Relaxed structures: I4/mmm Rb2HgO2(001) on Pa-3 RuS2(100)

2 cells of Rb2HgO2(001) on 1 of RuS2(100), with [110] along [010]; the film is strained by −2.8% and −2.8% in the plane and +1.8% along its normal. The learned potential PET-MAD placed the film on the substrate, for up to three pairs of terminations. DFT then relaxed up to 6 Å on each side of the interface, with the rest of the substrate held and the rest of the film rigid, and the same atoms of each slab alone.

The strained slab of I4/mmm Rb2HgO2(001) alone (6 Hg, 12 O and 12 Rb atoms), relaxed in r2SCAN+rVV10:
30
Lattice="5.6178 0 0 0 5.6178 0 0 0 33.6" pbc="T T F"
Rb 4.678 1.942 7.076
Rb 1.87 4.751 7.076
O 1.87 1.942 7.583
O 4.679 4.751 7.583
Hg 1.867 1.94 9.552
Hg 4.676 4.749 9.552
O 1.865 1.937 11.52
O 4.674 4.746 11.52
Rb 4.675 1.938 12.002
Rb 1.866 4.747 12.002
Rb 1.865 1.937 14.347
Rb 4.674 4.746 14.347
O 4.674 1.935 14.82
O 1.865 4.744 14.82
Hg 4.673 1.936 16.805
Hg 1.864 4.745 16.805
O 4.674 1.936 18.789
O 1.866 4.745 18.789
Rb 1.866 1.938 19.26
Rb 4.675 4.747 19.26
Rb 4.674 1.937 21.605
Rb 1.865 4.746 21.605
O 1.865 1.935 22.078
O 4.674 4.744 22.078
Hg 1.867 1.939 24.046
Hg 4.676 4.748 24.046
O 1.873 1.942 26.015
O 4.682 4.751 26.015
Rb 4.68 1.943 26.575
Rb 1.871 4.752 26.575
